Relaxed surfaces of YHf2N3 (P-3m1)

Miller indices refer to the conventional cell with roughly a = 3.3 Å, c = 16.2 Å. A slab's termination, or an adsorbate's site, needn't be the most stable one. Unless it was free, the lattice is the bulk crystal's, which may come from another functional.

A (01-14) slab (16 Hf, 24 N and 8 Y atoms), relaxed in r2SCAN:
48
Lattice="3.2739 0 0 0 19.6941 0 0 0 22.5785" pbc="T T F"
N 0 19.663 7.633
Y 1.637 1.713 7.667
N 0 3.635 7.743
Y 1.637 17.941 7.668
N 0 16.096 7.809
N 0 6.732 7.923
N 0 9.866 7.92
N 0 13.002 7.875
Hf 1.637 5.124 7.981
Hf 1.637 11.435 8.041
Hf 1.637 14.606 7.968
Hf 1.637 8.296 8.109
N 1.637 1.651 9.983
N 1.637 14.675 10.01
N 1.637 17.831 9.997
Y 0 19.619 10.036
Y 0 3.333 10.141
N 1.637 5.129 10.072
N 1.637 11.482 10.089
Hf 0 16.316 10.131
N 1.637 8.277 10.197
Hf 0 13.071 10.233
Hf 0 6.697 10.275
Hf 0 9.878 10.286
Hf 1.637 11.521 12.346
Hf 1.637 14.714 12.293
Hf 1.637 17.896 12.303
Y 1.637 1.565 12.438
Hf 1.637 8.277 12.448
N 0 16.316 12.381
Y 1.637 4.974 12.542
N 0 13.111 12.49
N 0 19.463 12.506
N 0 3.247 12.595
N 0 6.762 12.582
N 0 9.917 12.568
Hf 0 13.157 14.537
Hf 0 16.296 14.47
Hf 0 9.986 14.61
Hf 0 19.469 14.598
N 1.637 11.59 14.703
N 1.637 14.726 14.659
N 1.637 17.86 14.655
N 1.637 1.263 14.835
N 1.637 8.497 14.769
Y 0 3.186 14.911
N 1.637 4.929 14.945
Y 0 6.651 14.911

A (01-14) slab with H added as an adsorbate (1 H, 32 Hf, 48 N and 16 Y atoms), relaxed in r2SCAN with the first 48 atoms held:
97
Lattice="6.5478 0 0 0 19.6941 0 0 0 22.5785" pbc="T T F"
Y 1.637 1.713 6.417
Y 4.911 1.713 6.417
Y 1.637 17.941 6.418
Y 4.911 17.941 6.418
N 0 19.663 6.383
N 3.274 19.663 6.383
N 0 3.635 6.493
N 3.274 3.635 6.493
N 0 13.002 6.625
N 3.274 13.002 6.625
N 0 16.096 6.559
N 3.274 16.096 6.559
Hf 1.637 5.124 6.731
Hf 4.911 5.124 6.731
N 0 6.732 6.673
N 3.274 6.732 6.673
N 0 9.866 6.67
N 3.274 9.866 6.67
Hf 1.637 14.606 6.718
Hf 4.911 14.606 6.718
Hf 1.637 11.435 6.791
Hf 4.911 11.435 6.791
Hf 1.637 8.296 6.859
Hf 4.911 8.296 6.859
N 1.637 1.651 8.733
N 4.911 1.651 8.733
N 1.637 17.831 8.747
N 4.911 17.831 8.747
N 1.637 5.129 8.822
N 4.911 5.129 8.822
N 1.637 11.482 8.839
N 4.911 11.482 8.839
N 1.637 14.675 8.76
N 4.911 14.675 8.76
Y 0 19.619 8.786
Y 3.274 19.619 8.786
Y 0 3.333 8.891
Y 3.274 3.333 8.891
N 1.637 8.277 8.947
N 4.911 8.277 8.947
Hf 0 16.316 8.881
Hf 3.274 16.316 8.881
Hf 0 6.697 9.025
Hf 3.274 6.697 9.025
Hf 0 9.878 9.036
Hf 3.274 9.878 9.036
Hf 0 13.071 8.983
Hf 3.274 13.071 8.983
Hf 1.64 14.706 11.036
Hf 4.908 14.706 11.036
Hf 1.617 11.495 11.109
Hf 4.931 11.495 11.109
N 0 16.31 11.13
N 3.274 16.313 11.129
Hf 1.638 17.9 11.052
Hf 4.91 17.9 11.052
Y 1.637 1.567 11.187
Y 4.911 1.567 11.187
Hf 1.618 8.3 11.219
Hf 4.93 8.3 11.219
N 0 13.11 11.247
N 3.274 13.102 11.241
N 0 3.249 11.344
N 3.274 3.25 11.343
Y 1.636 4.98 11.29
Y 4.912 4.98 11.29
N 0 6.766 11.337
N 3.274 6.771 11.324
N 0 9.923 11.318
N 3.274 9.921 11.321
N 0 19.462 11.255
N 3.274 19.464 11.255
Hf 0 16.296 13.218
Hf 3.274 16.296 13.217
Hf 0 13.159 13.297
Hf 3.274 13.164 13.283
Hf 0 19.468 13.347
Hf 3.274 19.468 13.347
Hf 3.274 9.983 13.37
N 1.645 11.591 13.417
N 4.903 11.591 13.417
N 1.635 14.723 13.408
N 4.913 14.723 13.408
N 1.637 17.863 13.404
N 4.912 17.863 13.404
N 1.651 8.485 13.49
N 4.898 8.485 13.49
N 1.637 1.265 13.58
N 4.911 1.265 13.58
Hf 0 9.985 13.593
Y 0 3.19 13.66
Y 3.274 3.191 13.659
N 1.636 4.93 13.693
N 4.912 4.93 13.693
Y 0 6.654 13.676
Y 3.274 6.655 13.653
H 0.001 10.05 15.515

A (01-14) slab with H added as an adsorbate (1 H, 32 Hf, 48 N and 16 Y atoms), relaxed in r2SCAN with the first 48 atoms held:
97
Lattice="6.5478 0 0 0 19.6941 0 0 0 22.5785" pbc="T T F"
Y 1.637 1.713 6.417
Y 4.911 1.713 6.417
Y 1.637 17.941 6.418
Y 4.911 17.941 6.418
N 0 19.663 6.383
N 3.274 19.663 6.383
N 0 3.635 6.493
N 3.274 3.635 6.493
N 0 13.002 6.625
N 3.274 13.002 6.625
N 0 16.096 6.559
N 3.274 16.096 6.559
Hf 1.637 5.124 6.731
Hf 4.911 5.124 6.731
N 0 6.732 6.673
N 3.274 6.732 6.673
N 0 9.866 6.67
N 3.274 9.866 6.67
Hf 1.637 14.606 6.718
Hf 4.911 14.606 6.718
Hf 1.637 11.435 6.791
Hf 4.911 11.435 6.791
Hf 1.637 8.296 6.859
Hf 4.911 8.296 6.859
N 1.637 1.651 8.733
N 4.911 1.651 8.733
N 1.637 17.831 8.747
N 4.911 17.831 8.747
N 1.637 5.129 8.822
N 4.911 5.129 8.822
N 1.637 11.482 8.839
N 4.911 11.482 8.839
N 1.637 14.675 8.76
N 4.911 14.675 8.76
Y 0 19.619 8.786
Y 3.274 19.619 8.786
Y 0 3.333 8.891
Y 3.274 3.333 8.891
N 1.637 8.277 8.947
N 4.911 8.277 8.947
Hf 0 16.316 8.881
Hf 3.274 16.316 8.881
Hf 0 6.697 9.025
Hf 3.274 6.697 9.025
Hf 0 9.878 9.036
Hf 3.274 9.878 9.036
Hf 0 13.071 8.983
Hf 3.274 13.071 8.983
Hf 1.637 14.711 11.038
Hf 4.911 14.713 11.037
Hf 1.637 17.888 11.046
Hf 4.911 17.89 11.045
Hf 1.637 11.521 11.092
Hf 4.911 11.522 11.093
N 0.001 16.309 11.128
N 3.273 16.309 11.128
Y 1.637 1.585 11.209
Y 4.911 1.591 11.226
Hf 1.637 8.278 11.19
Hf 4.911 8.277 11.19
N 0 13.114 11.236
N 3.274 13.114 11.236
Y 1.637 4.963 11.313
Y 4.911 4.951 11.332
N 3.277 6.766 11.325
N 6.545 6.766 11.325
N 0.001 9.921 11.309
N 3.273 9.921 11.309
N 3.279 19.455 11.252
N 6.542 19.455 11.252
N 0.002 3.249 11.354
N 3.272 3.249 11.354
Hf 3.276 16.285 13.215
Hf 6.546 16.285 13.215
Hf 0 13.16 13.287
Hf 3.274 13.16 13.287
Hf 0.006 19.461 13.343
Hf 3.268 19.461 13.343
Hf 0 9.996 13.352
Hf 3.274 9.996 13.352
N 1.637 14.72 13.407
N 4.911 14.72 13.41
N 1.637 17.844 13.393
N 4.911 17.843 13.391
N 1.637 1.172 13.492
N 1.637 8.51 13.52
N 4.911 8.515 13.513
N 1.637 11.59 13.453
N 4.911 11.59 13.453
N 4.911 1.247 13.603
N 1.637 5.047 13.601
N 4.911 4.927 13.742
Y 0.002 6.663 13.663
Y 3.272 6.663 13.663
Y 0.055 3.201 13.835
Y 3.219 3.201 13.835
H 1.637 3.071 15.42

A (01-14) slab with N added as an adsorbate (32 Hf, 49 N and 16 Y atoms), relaxed in r2SCAN with the first 48 atoms held:
97
Lattice="6.5478 0 0 0 19.6941 0 0 0 22.5785" pbc="T T F"
Y 1.637 1.713 6.417
Y 4.911 1.713 6.417
Y 1.637 17.941 6.418
Y 4.911 17.941 6.418
N 0 19.663 6.383
N 3.274 19.663 6.383
N 0 3.635 6.493
N 3.274 3.635 6.493
N 0 13.002 6.625
N 3.274 13.002 6.625
N 0 16.096 6.559
N 3.274 16.096 6.559
Hf 1.637 5.124 6.731
Hf 4.911 5.124 6.731
N 0 6.732 6.673
N 3.274 6.732 6.673
N 0 9.866 6.67
N 3.274 9.866 6.67
Hf 1.637 14.606 6.718
Hf 4.911 14.606 6.718
Hf 1.637 11.435 6.791
Hf 4.911 11.435 6.791
Hf 1.637 8.296 6.859
Hf 4.911 8.296 6.859
N 1.637 1.651 8.733
N 4.911 1.651 8.733
N 1.637 17.831 8.747
N 4.911 17.831 8.747
N 1.637 5.129 8.822
N 4.911 5.129 8.822
N 1.637 11.482 8.839
N 4.911 11.482 8.839
N 1.637 14.675 8.76
N 4.911 14.675 8.76
Y 0 19.619 8.786
Y 3.274 19.619 8.786
Y 0 3.333 8.891
Y 3.274 3.333 8.891
N 1.637 8.277 8.947
N 4.911 8.277 8.947
Hf 0 16.316 8.881
Hf 3.274 16.316 8.881
Hf 0 6.697 9.025
Hf 3.274 6.697 9.025
Hf 0 9.878 9.036
Hf 3.274 9.878 9.036
Hf 0 13.071 8.983
Hf 3.274 13.071 8.983
Hf 1.596 14.747 11.049
Hf 4.952 14.747 11.049
Hf 1.638 11.535 11.1
Hf 4.91 11.535 11.1
N 3.274 16.297 11.118
Hf 1.58 17.911 11.073
Hf 4.968 17.911 11.073
Y 1.618 1.547 11.217
Y 4.93 1.547 11.217
Hf 1.637 8.276 11.198
Hf 4.911 8.276 11.198
N 3.274 13.146 11.237
N 0 16.309 11.19
N 0 19.442 11.25
N 3.274 19.478 11.225
Y 1.636 4.963 11.301
Y 4.911 4.963 11.301
N 0 6.764 11.331
N 3.274 6.76 11.332
N 0 9.923 11.313
N 3.274 9.918 11.309
N 0 13.13 11.254
N 0 3.244 11.366
N 3.274 3.244 11.355
Hf 3.274 16.304 13.198
N 1.81 17.855 13.198
N 4.738 17.855 13.198
Hf 0 13.193 13.307
Hf 3.274 13.154 13.287
Hf 3.274 19.481 13.323
Hf 0 10.003 13.357
Hf 3.274 9.995 13.354
N 1.637 14.735 13.413
N 4.911 14.735 13.413
N 1.637 8.504 13.517
N 4.911 8.504 13.517
N 1.637 11.601 13.457
N 4.911 11.601 13.457
N 1.644 1.269 13.626
N 4.903 1.269 13.626
Y 0 3.189 13.692
Y 3.274 3.172 13.677
N 1.635 4.937 13.702
N 4.912 4.937 13.702
Y 3.274 6.65 13.663
Y 0 6.656 13.664
Hf 0 16.492 13.669
Hf 0 19.423 13.674
N 0 17.901 15.011

A (01-14) slab with N added as an adsorbate (32 Hf, 49 N and 16 Y atoms), relaxed in r2SCAN with the first 48 atoms held:
97
Lattice="6.5478 0 0 0 19.6941 0 0 0 22.5785" pbc="T T F"
Y 1.637 1.713 6.417
Y 4.911 1.713 6.417
Y 1.637 17.941 6.418
Y 4.911 17.941 6.418
N 0 19.663 6.383
N 3.274 19.663 6.383
N 0 3.635 6.493
N 3.274 3.635 6.493
N 0 13.002 6.625
N 3.274 13.002 6.625
N 0 16.096 6.559
N 3.274 16.096 6.559
Hf 1.637 5.124 6.731
Hf 4.911 5.124 6.731
N 0 6.732 6.673
N 3.274 6.732 6.673
N 0 9.866 6.67
N 3.274 9.866 6.67
Hf 1.637 14.606 6.718
Hf 4.911 14.606 6.718
Hf 1.637 11.435 6.791
Hf 4.911 11.435 6.791
Hf 1.637 8.296 6.859
Hf 4.911 8.296 6.859
N 1.637 1.651 8.733
N 4.911 1.651 8.733
N 1.637 17.831 8.747
N 4.911 17.831 8.747
N 1.637 5.129 8.822
N 4.911 5.129 8.822
N 1.637 11.482 8.839
N 4.911 11.482 8.839
N 1.637 14.675 8.76
N 4.911 14.675 8.76
Y 0 19.619 8.786
Y 3.274 19.619 8.786
Y 0 3.333 8.891
Y 3.274 3.333 8.891
N 1.637 8.277 8.947
N 4.911 8.277 8.947
Hf 0 16.316 8.881
Hf 3.274 16.316 8.881
Hf 0 6.697 9.025
Hf 3.274 6.697 9.025
Hf 0 9.878 9.036
Hf 3.274 9.878 9.036
Hf 0 13.071 8.983
Hf 3.274 13.071 8.983
Hf 1.637 14.706 11.039
Hf 4.911 14.709 11.044
Hf 1.637 11.504 11.106
Hf 4.911 11.497 11.098
N 0.001 16.312 11.131
N 3.273 16.312 11.131
Hf 1.637 17.9 11.055
Hf 4.911 17.901 11.053
Y 1.637 1.572 11.19
Y 4.911 1.572 11.189
Hf 1.637 8.289 11.196
Hf 4.911 8.292 11.216
N 0.001 13.106 11.248
N 3.273 13.106 11.248
Y 1.637 4.988 11.301
Y 4.911 4.993 11.303
N 3.28 6.769 11.327
N 6.542 6.769 11.327
N 3.297 9.938 11.34
N 6.524 9.938 11.34
N 0 19.466 11.256
N 3.274 19.466 11.256
N 0 3.256 11.352
N 3.274 3.256 11.352
N 1.637 8.408 13.247
Hf 0 16.297 13.219
Hf 3.274 16.297 13.219
Hf 0 13.152 13.295
Hf 3.274 13.152 13.295
Hf 0 19.471 13.348
Hf 3.274 19.471 13.348
N 1.637 11.603 13.419
N 1.637 14.722 13.406
N 4.911 14.723 13.412
N 1.637 17.864 13.404
N 4.911 17.864 13.406
N 4.911 8.486 13.526
Hf 0.022 9.971 13.475
Hf 3.252 9.971 13.475
N 4.911 11.562 13.477
N 1.637 1.271 13.584
N 4.911 1.27 13.583
Y 0 3.197 13.664
Y 3.274 3.197 13.664
N 1.637 4.936 13.705
N 4.911 4.96 13.71
Y 0.009 6.673 13.737
Y 3.265 6.673 13.737
N 1.637 8.771 14.633
